Relaxed surfaces of NdNiAl (P-62m)

Miller indices refer to the conventional cell with roughly a = 7.0 Å, c = 4.1 Å. A slab's termination, or an adsorbate's site, needn't be the most stable one. Unless it was free, the lattice is the bulk crystal's, which may come from another functional.

A (11-20) slab with CH3 added as an adsorbate (18 Al, 1 C, 3 H, 18 Nd and 18 Ni atoms), relaxed in r2SCAN with the first 28 atoms held:
58
Lattice="8.1295 0 0 0 12.1531 0 0 0 24.9101" pbc="T T F"
Al 2.032 1.345 6.707
Al 6.097 1.345 6.707
Al 2.032 10.808 6.707
Al 6.097 10.808 6.707
Ni 0 0 7.418
Ni 4.065 0 7.418
Ni 2.032 3.864 7.563
Ni 6.097 3.864 7.563
Ni 2.032 8.289 7.563
Ni 6.097 8.289 7.563
Nd 0 6.077 7.805
Nd 4.065 6.077 7.805
Nd 0 2.579 8.804
Nd 4.065 2.579 8.804
Nd 0 9.574 8.804
Nd 4.065 9.574 8.804
Al 2.032 0 9.037
Al 6.097 0 9.037
Al 2.032 4.706 10.018
Al 6.097 4.706 10.018
Al 2.032 7.447 10.018
Al 6.097 7.447 10.018
Ni 2.032 2.026 10.809
Ni 6.097 2.026 10.809
Ni 0 6.077 10.809
Ni 4.065 6.077 10.809
Ni 2.032 10.128 10.809
Ni 6.097 10.128 10.809
Nd 0.005 0.009 11.424
Nd 4.06 0.009 11.424
Nd 0.007 3.554 12.321
Nd 4.057 3.554 12.32
Nd 0.003 8.606 12.321
Nd 4.061 8.606 12.322
Al 6.095 6.073 12.437
Al 2.031 6.063 12.452
Al 6.098 1.429 13.538
Al 2.032 1.455 13.534
Al 2.032 10.754 13.538
Al 6.097 10.751 13.535
Ni 0.002 0.03 14.251
Ni 4.062 0.029 14.252
Ni 6.098 3.985 14.329
Ni 2.032 8.171 14.336
Ni 6.095 8.209 14.315
Ni 2.033 4.053 14.494
Nd 4.064 6.092 14.84
Nd 8.121 6.093 14.838
Al 2.032 0.019 15.785
Al 6.097 0.013 15.785
Nd 0.008 2.435 15.793
Nd 4.058 2.434 15.79
Nd 0.003 9.741 15.793
Nd 4.062 9.74 15.794
C 2.025 4.434 16.545
H 1.15 4.967 16.979
H 2.849 5.029 16.992
H 2.049 3.521 17.196

A (11-20) slab with CH3 added as an adsorbate (18 Al, 1 C, 3 H, 18 Nd and 18 Ni atoms), relaxed in r2SCAN with the first 26 atoms held:
58
Lattice="8.1295 0 0 0 12.1531 0 0 0 24.9101" pbc="T T F"
Al 2.032 0 6.653
Al 6.097 0 6.653
Nd 0 2.432 6.652
Nd 4.065 2.432 6.652
Nd 0 9.721 6.652
Nd 4.065 9.721 6.652
Nd 0 6.077 7.623
Nd 4.065 6.077 7.623
Ni 2.032 3.973 8.114
Ni 6.097 3.973 8.114
Ni 2.032 8.18 8.114
Ni 6.097 8.18 8.114
Ni 0 0 8.19
Ni 4.065 0 8.19
Al 2.032 1.406 8.91
Al 6.097 1.406 8.91
Al 2.032 10.747 8.91
Al 6.097 10.747 8.91
Al 2.032 6.077 10.018
Al 6.097 6.077 10.018
Nd 0 3.523 10.126
Nd 4.065 3.523 10.126
Nd 0 8.63 10.126
Nd 4.065 8.63 10.126
Nd 0 0 11.041
Nd 4.065 0 11.041
Ni 2.032 2.036 11.612
Ni 6.097 2.053 11.616
Ni 2.032 10.097 11.585
Ni 6.097 10.107 11.614
Ni 0.006 6.067 11.672
Ni 4.059 6.067 11.672
Al 2.032 4.701 12.487
Al 6.097 4.72 12.454
Al 2.032 7.408 12.466
Al 6.097 7.419 12.456
Al 2.032 0.02 13.386
Al 6.097 12.15 13.375
Nd 0.003 2.584 13.61
Nd 4.062 2.584 13.61
Nd 0.009 9.557 13.604
Nd 4.056 9.557 13.604
Nd 4.086 6.07 14.646
Nd 8.108 6.07 14.646
Ni 6.097 3.864 14.878
Ni 2.032 8.288 14.897
Ni 6.097 8.305 14.878
Ni 0.007 0.017 14.994
Ni 4.057 0.017 14.994
Ni 2.032 3.748 15.125
Al 2.032 1.292 15.733
Al 6.097 1.35 15.711
Al 2.032 10.791 15.715
Al 6.097 10.811 15.691
C 2.032 3.067 17.01
H 1.13 3.585 17.348
H 2.935 3.585 17.348
H 2.032 2.141 17.626

A (11-21) slab with CH3 added as an adsorbate (12 Al, 1 C, 3 H, 12 Nd and 12 Ni atoms), relaxed in r2SCAN with the first 18 atoms held:
40
Lattice="8.1089 0 0 -0.9982 8.0472 0 0 0 24.9455" pbc="T T F"
Nd 7.674 3.143 6.706
Nd 2.175 8.002 6.706
Ni 5.991 0.932 6.796
Ni 0.188 6.06 6.796
Al 4.403 2.892 7.137
Al 2.328 4.725 7.137
Nd 5.356 6.061 7.491
Al 0.305 0.345 7.911
Ni 2.059 2.33 7.904
Ni 6.092 3.835 9.166
Ni 3.056 6.518 9.166
Nd 5.558 0.969 9.378
Nd 0.277 5.635 9.378
Al 2.388 0.633 9.765
Al 0.334 2.448 9.765
Nd 3.313 3.749 10.07
Ni 0 0 10.494
Al 5.407 6.12 10.624
Ni 4.119 1.571 11.889
Ni 1.05 4.283 11.891
Nd 6.394 3.388 12.025
Nd 2.574 6.764 12.027
Al 6.461 0.2 12.45
Al -0.598 6.437 12.45
Nd 1.321 1.496 12.715
Al 3.41 3.861 13.142
Ni 5.139 5.818 13.149
Ni 7.095 1.983 14.455
Ni 1.098 7.285 14.455
Nd 4.419 1.092 14.709
Nd 0.537 4.518 14.71
Al 5.395 4.092 15.04
Al 3.394 5.86 15.042
Ni 2.976 3.369 15.426
Nd 6.479 7.332 15.385
Al 1.345 1.527 15.819
C 0.552 0.608 17.497
H 7.586 0.741 17.694
H -0.169 7.605 17.68
H 1.044 1.161 18.302

A (11-21) slab with CH3 added as an adsorbate (12 Al, 1 C, 3 H, 12 Nd and 12 Ni atoms), relaxed in r2SCAN with the first 18 atoms held:
40
Lattice="8.1089 0 0 -0.9982 8.0472 0 0 0 24.9455" pbc="T T F"
Al 1.369 1.55 6.711
Ni 2.982 3.375 6.919
Nd 6.417 7.262 7.141
Al 5.393 4.061 7.354
Al 3.366 5.852 7.354
Nd 4.407 1.056 7.684
Nd 0.506 4.503 7.684
Ni 7.143 1.935 7.875
Ni 1.041 7.326 7.875
Al 3.37 3.814 9.166
Ni 5.073 5.741 9.296
Nd 1.276 1.444 9.72
Al 6.406 0.142 10.025
Al -0.648 6.374 10.025
Nd 6.349 3.329 10.412
Nd 2.522 6.71 10.412
Ni 4.054 1.529 10.624
Ni 1.019 4.212 10.624
Al 5.391 6.077 11.86
Ni 7.085 8.021 11.926
Nd 3.284 3.727 12.335
Al 2.33 0.573 12.709
Al 0.26 2.394 12.718
Nd 5.491 0.862 13.007
Nd 0.217 5.572 13.033
Ni 6.052 3.761 13.434
Ni 3.007 6.479 13.363
Al 0.262 0.273 14.523
Ni 2.009 2.291 14.534
Nd 5.34 6.016 15.105
Al 4.345 2.802 15.23
Al 2.254 4.703 15.26
Ni 5.955 0.874 15.58
Nd 7.625 3.128 15.792
Ni 0.007 5.962 15.802
Nd 2.085 7.913 15.759
C 6.992 5.42 17.413
H 5.943 5.725 17.605
H 7.049 4.447 17.942
H -0.533 6.092 18.058

A (10-10) slab (9 Al, 9 Nd and 9 Ni atoms), relaxed in r2SCAN:
27
Lattice="4.0647 0 0 0 7.0166 0 0 0 32.7798" pbc="T T F"
Nd 0 5.606 7.884
Ni 2.032 3.572 8.55
Al 2.032 0.869 8.958
Nd 0 2.935 10.295
Al 2.032 5.437 10.276
Ni 0 6.952 10.338
Al 2.032 0.782 11.688
Ni 2.032 3.474 12.337
Nd 0 5.517 12.861
Nd 0 2.023 13.845
Ni 2.032 6.998 14.354
Al 2.032 4.29 15.017
Al 2.032 1.915 16.39
Ni 0 3.49 16.39
Nd 0 6.44 16.39
Al 2.032 4.29 17.763
Ni 2.032 6.998 18.426
Nd 0 2.023 18.935
Nd 0 5.517 19.919
Ni 2.032 3.474 20.443
Al 2.032 0.782 21.092
Ni 0 6.952 22.441
Nd 0 2.935 22.485
Al 2.032 5.437 22.504
Al 2.032 0.869 23.822
Ni 2.032 3.572 24.229
Nd 0 5.606 24.896

A (20-21) slab (15 Al, 15 Nd and 15 Ni atoms), relaxed in r2SCAN with the first 15 atoms held:
45
Lattice="7.0166 0 0 3.5083 10.1495 0 0 0 26.8767" pbc="T T F"
Al 1.582 1.628 11.816
Ni 3.508 6.096 12.627
Nd 4.982 8.621 12.644
Al 6.225 0.807 12.914
Nd 4.068 3.256 13.033
Ni 7.017 3.256 13.033
Al 6.225 5.704 13.152
Ni 3.508 0.415 13.438
Nd 8.491 8.04 13.421
Al 8.599 4.884 14.25
Nd 1.474 1.727 15.078
Ni 3.508 9.352 15.061
Al 6.225 4.063 15.347
Nd 4.068 6.511 15.466
Ni 7.017 6.511 15.466
Nd 5.133 2.353 7.876
Nd 7.595 6.962 8.046
Ni 7.239 9.78 8.068
Al 2.668 4.557 8.18
Ni 3.382 6.905 8.425
Al 9.698 9.348 8.363
Nd 1.519 1.544 8.541
Ni 7.257 3.993 8.748
Al 5.13 8.58 9.277
Ni 3.504 2.916 10.025
Nd 5.049 5.398 10.176
Al 2.683 7.743 10.54
Ni 0.06 0.043 10.576
Nd 4.076 0.094 10.633
Al 6.278 2.493 10.713
Ni 7.03 7.357 10.872
Nd 8.494 4.854 11.074
Al 6.213 8.969 15.527
Nd 5.038 1.143 15.735
Ni 3.485 3.696 15.952
Al 8.628 8.127 16.792
Nd 8.452 4.953 17.502
Ni 6.993 2.358 17.649
Al 6.201 7.398 17.717
Ni 7.034 9.826 17.698
Al 2.606 2.063 17.987
Ni 3.669 6.959 18.011
Nd 4.1 9.711 18.004
Nd 5.041 4.339 18.195
Al 4.983 1.268 18.771

A (21-30) slab (15 Al, 15 Nd and 15 Ni atoms), relaxed in r2SCAN with the first 18 atoms held:
45
Lattice="4.0647 0 0 0 18.5642 0 0 0 27.6729" pbc="T T F"
Ni 2.032 2.652 11.858
Nd 0 9.416 12.058
Al 2.032 14.456 12.353
Al 2.032 6.929 12.646
Ni 2.032 17.238 12.624
Nd 0 0.769 12.791
Al 2.032 11.765 12.871
Nd 0 4.401 13.023
Ni 0 13.26 13.389
Ni 2.032 9.282 14.155
Nd 0 16.046 14.354
Al 2.032 2.522 14.65
Ni 2.032 5.304 14.92
Al 2.032 13.559 14.943
Nd 0 7.399 15.088
Al 2.032 18.395 15.168
Nd 0 11.031 15.319
Ni 0 1.326 15.686
Al 2.032 1.239 7.969
Ni 2.032 3.933 8.322
Nd 0 6.128 8.336
Al 2.032 17.15 8.481
Ni 0 0.04 8.925
Nd 0 2.832 9.787
Ni 2.032 14.823 9.785
Al 2.032 7.906 10.098
Nd 0 12.688 10.444
Al 2.032 0.335 10.504
Al 2.032 5.174 10.549
Ni 2.032 10.522 10.627
Nd 0 16.312 10.764
Ni 0 6.571 11.095
Ni 2.032 16 16.414
Nd 0 4.081 16.637
Al 2.032 9.16 16.923
Al 2.032 1.725 17.233
Ni 2.032 11.824 17.208
Nd 0 14.013 17.301
Al 2.032 6.383 17.405
Nd 0 17.804 17.589
Ni 0 7.87 17.886
Ni 2.032 4.069 18.501
Nd 0 10.563 18.943
Al 2.032 8.139 19.405
Nd 0 5.728 19.764

A (21-31) slab (18 Al, 18 Nd and 18 Ni atoms), relaxed in r2SCAN with the first 20 atoms held:
54
Lattice="8.1089 0 0 1.0393 10.6883 0 0 0 26.8793" pbc="T T F"
Nd 5.558 1.216 11.121
Nd 5.351 6.631 11.759
Ni 5.094 9.537 11.947
Nd 2.315 8.629 11.961
Ni 2.038 2.893 12.28
Al 2.372 5.446 12.378
Al 0.334 0.994 12.633
Ni 8.129 6.938 12.614
Al 4.425 3.688 12.829
Nd 7.595 4.109 13.12
Nd 7.388 9.524 13.759
Ni 6.092 1.742 13.947
Nd 3.313 0.834 13.961
Ni 4.075 5.787 14.28
Al 4.409 8.339 14.378
Al 2.372 3.887 14.633
Ni 2.058 9.832 14.613
Al 6.463 6.581 14.829
Nd 1.524 7.003 15.12
Nd 0.277 1.729 15.758
Nd 1.428 0.89 7.826
Nd 6.428 2.844 7.969
Ni 0.944 3.461 8.198
Al 7.452 10.301 8.434
Ni 7.038 7.804 8.654
Ni 4.178 1.029 8.771
Al 5.401 5.947 8.766
Al 1.33 8.586 8.862
Nd 4.581 9.021 9.093
Nd 3.319 3.762 9.717
Ni 3.077 6.721 9.818
Nd 8.455 5.732 9.867
Ni 0.055 0.035 10.261
Al 0.334 2.551 10.393
Ni 6.104 4.039 10.455
Al 2.432 0.799 10.82
Al 7.446 8.806 10.76
Nd 5.312 3.714 15.881
Ni 8.102 4.701 16.08
Al 5.37 0.575 16.327
Ni 6.149 8.677 16.283
Al 4.411 6.752 16.665
Al 8.601 9.445 16.821
Ni 3.094 1.959 16.863
Nd 3.617 9.778 17.274
Ni 2.022 7.511 17.644
Nd 2.364 4.655 17.701
Nd 7.252 6.701 18.036
Ni 7.21 0.952 18.118
Al 7.406 3.499 18.305
Ni 5.27 4.76 18.292
Al 6.656 9.817 18.501
Al 1.313 1.802 18.665
Nd 4.724 2.056 19.138
